Relaxed point defects in GeS2 (Ibam)

Each is one defect in a periodic cell, named by the atoms that it adds and removes. Nearby atoms may have rearranged, and its site needn't be the most stable one. Unless it was free, the lattice is the bulk crystal's, which may come from another functional.

P in place of one S atom (Ge16PS31, charge +1), relaxed in r2SCAN+rVV10:
48
Lattice="0 0 11.7186 0 11.9981 0 -8.7886 5.999 5.8593" pbc="T T T"
Ge -0.014 5.929 1.478
S -0.665 1.369 2.627
S -1.18 7.214 2.882
S -3.436 4.391 2.972
S -3.234 10.308 2.975
Ge -4.594 15.078 4.294
Ge -0.066 6.017 4.404
Ge -4.352 8.994 4.393
S -6.109 16.096 5.841
S -1.211 4.795 5.883
P -6.624 6.233 5.868
S -3.146 7.831 5.872
S -5.641 10.087 5.853
S -1.399 11.328 5.879
S -7.622 13.134 5.878
S -3.581 13.905 5.86
Ge -0.048 6.041 7.329
Ge -4.365 9.005 7.333
Ge -4.616 15.095 7.403
Ge -8.456 17.71 7.353
S -3.486 4.432 8.728
S -3.257 10.33 8.746
S -5.458 7.78 8.844
S -1.152 7.247 8.851
S -7.688 10.736 8.852
S -5.613 13.783 8.86
S -0.637 1.396 9.085
S -7.808 16.492 9.099
Ge -8.749 6.179 10.245
Ge -4.501 3.13 10.269
Ge -4.326 9.085 10.263
S -5.637 4.355 11.73
S -1.122 4.683 11.711
S -7.503 7.333 11.696
S -3.158 7.846 11.708
S -5.448 10.327 11.74
S -1.007 10.742 11.708
S -7.743 13.303 11.708
S -3.287 13.913 11.687
Ge -4.473 3.105 13.147
Ge -8.72 6.2 13.189
Ge -4.308 9.063 13.183
S -7.767 16.524 14.344
S -5.428 7.749 14.607
S -7.66 10.766 14.595
S -5.578 13.754 14.559
Ge -8.786 11.948 16.111
Ge -8.445 17.735 16.086

P in place of one S atom (Ge16PS31, atomic moments summing to 0.5 μB), relaxed in r2SCAN+rVV10:
48
Lattice="0 0 11.7186 0 11.9981 0 -8.7886 5.999 5.8593" pbc="T T T"
S -0.999 1.301 2.866
S -3.287 4.266 2.928
S -1.133 7.246 2.918
S -3.253 10.227 2.891
Ge -0.025 0.035 4.417
Ge -4.432 3.034 4.386
Ge -0.004 6.011 4.395
Ge -4.393 9.011 4.374
S -3.26 7.763 5.84
S -5.503 10.282 5.84
S -5.582 4.278 5.862
S -1.141 4.765 5.858
P -7.222 7.017 5.858
S -1.288 10.898 5.87
S -7.655 13.242 5.854
S -3.306 13.797 5.859
Ge -4.431 3.033 7.335
Ge -0.008 6.01 7.324
Ge -4.394 9.01 7.305
Ge -8.779 11.995 7.325
Ge -0.046 12.019 7.349
Ge -8.637 5.935 7.353
S -3.289 4.27 8.792
S -1.14 7.24 8.803
S -5.554 7.763 8.753
S -3.261 10.23 8.786
S -7.646 10.762 8.8
S -5.549 13.766 8.788
S -1.045 1.269 8.9
S -7.706 16.642 8.933
Ge -4.414 8.984 10.236
Ge -4.419 15.012 10.258
S -5.553 4.259 11.721
S -1.103 4.723 11.723
S -3.303 7.71 11.694
S -5.535 10.24 11.703
S -7.673 13.267 11.721
S -3.286 13.76 11.717
S -7.654 7.238 11.756
S -1.1 10.765 11.767
Ge -4.407 8.98 13.161
Ge -4.417 15.01 13.181
S -5.552 7.763 14.648
S -7.654 10.753 14.634
S -7.745 16.62 14.557
S -5.546 13.763 14.652
Ge -8.783 11.987 16.112
Ge -8.672 17.916 16.135

P in place of one S atom (Ge38PS75, charge -1), relaxed in r2SCAN+rVV10:
114
Lattice="8.7886 11.9981 0 4.3943 2.9995 -14.6483 -8.7886 11.9981 5.8593" pbc="T T T"
Ge 8.815 12.018 -13.191
S 3.237 4.221 -11.685
S 1.12 7.261 -11.721
S 5.503 7.752 -11.727
S 3.25 10.258 -11.712
S 7.662 10.767 -11.745
S 9.94 13.254 -11.718
S 5.534 13.755 -11.723
S 7.662 16.748 -11.717
Ge 4.386 9.002 -10.255
Ge -0.003 12.001 -10.259
Ge 8.79 12.007 -10.266
Ge 4.401 15 -10.256
Ge 8.792 18.002 -10.256
S 1.135 4.757 -8.792
S 3.255 7.756 -8.788
S 5.527 10.245 -8.791
S 1.141 10.758 -8.795
S -1.14 13.245 -8.799
S 7.656 13.246 -8.803
S 3.269 13.754 -8.791
S 5.532 16.249 -8.791
P -3.153 16.461 -8.792
S 1.138 16.773 -8.784
S 7.652 19.246 -8.791
S -1.021 19.364 -8.788
S 3.279 19.756 -8.793
S 5.539 22.255 -8.796
Ge -4.279 15.117 -7.383
Ge -0.003 5.997 -7.328
Ge 4.392 9 -7.324
Ge -0.007 12.001 -7.337
Ge 8.778 11.983 -7.328
Ge 4.403 14.998 -7.323
Ge 0.008 18.028 -7.327
Ge 4.407 21.009 -7.331
S 1.121 7.246 -5.859
S 5.509 7.745 -5.858
S 3.259 10.255 -5.865
S -1.127 10.741 -5.868
S 7.63 10.729 -5.897
S 9.906 13.213 -5.875
S 1.118 13.251 -5.863
S 5.543 13.756 -5.862
S 3.273 16.244 -5.858
S 7.648 16.748 -5.866
S -1.163 16.78 -5.891
S 5.535 19.756 -5.865
S 3.272 22.252 -5.867
S 3.249 4.225 -5.85
S -3.282 13.734 -5.839
S 1.155 19.232 -5.829
Ge -0.013 5.997 -4.396
Ge 4.391 9.01 -4.394
Ge -0.013 11.999 -4.402
Ge 8.757 11.964 -4.383
Ge -4.424 14.962 -4.415
Ge 4.412 15.001 -4.393
Ge -0.012 17.976 -4.4
Ge 4.396 21 -4.402
S 7.626 13.218 -2.97
S 1.115 22.734 -2.953
S 1.104 4.746 -2.926
S -1.147 7.253 -2.938
S 3.264 7.769 -2.921
S -3.269 10.253 -2.934
S 5.544 10.254 -2.948
S 1.134 10.76 -2.936
S -1.149 13.237 -2.932
S -5.562 13.728 -2.912
S 3.279 13.749 -2.933
S -3.277 16.204 -2.914
S 5.525 16.258 -2.925
S 1.114 16.723 -2.926
S -1.134 19.235 -2.93
S 3.266 19.746 -2.941
Ge -0.022 6.003 -1.465
Ge 4.422 9.016 -1.471
Ge -0.002 12.003 -1.472
Ge -4.417 14.968 -1.468
Ge 4.405 14.996 -1.46
Ge -0.011 17.983 -1.47
Ge 4.386 21.001 -1.471
Ge 8.903 12.118 -1.413
S -1.177 4.784 0.002
S 1.115 7.252 -0.004
S -3.264 7.759 -0.009
S 5.559 7.777 -0.007
S 3.286 10.264 -0.009
S -1.127 10.752 -0.002
S 7.72 10.806 -0.004
S 1.132 13.25 -0.004
S -3.294 13.711 0.008
S 5.537 13.755 0.003
S 3.261 16.244 -0.002
S -1.143 16.745 0.006
S 1.131 19.23 -0.009
S 3.239 22.232 -0.009
Ge -0.021 6.009 1.464
Ge -4.408 8.999 1.457
Ge 0.003 12.001 1.462
Ge -4.411 14.972 1.472
Ge 4.397 14.996 1.462
Ge -0.002 17.993 1.461
S -3.278 10.255 2.915
S -1.128 13.246 2.929
S -3.244 16.232 2.904
S 1.141 16.753 2.926
S -1.122 19.249 2.927
S 3.273 19.735 2.925
S 1.109 22.732 2.899
S -5.56 13.779 2.971
Ge -4.385 15.027 4.4
Ge 0.013 18.006 4.39
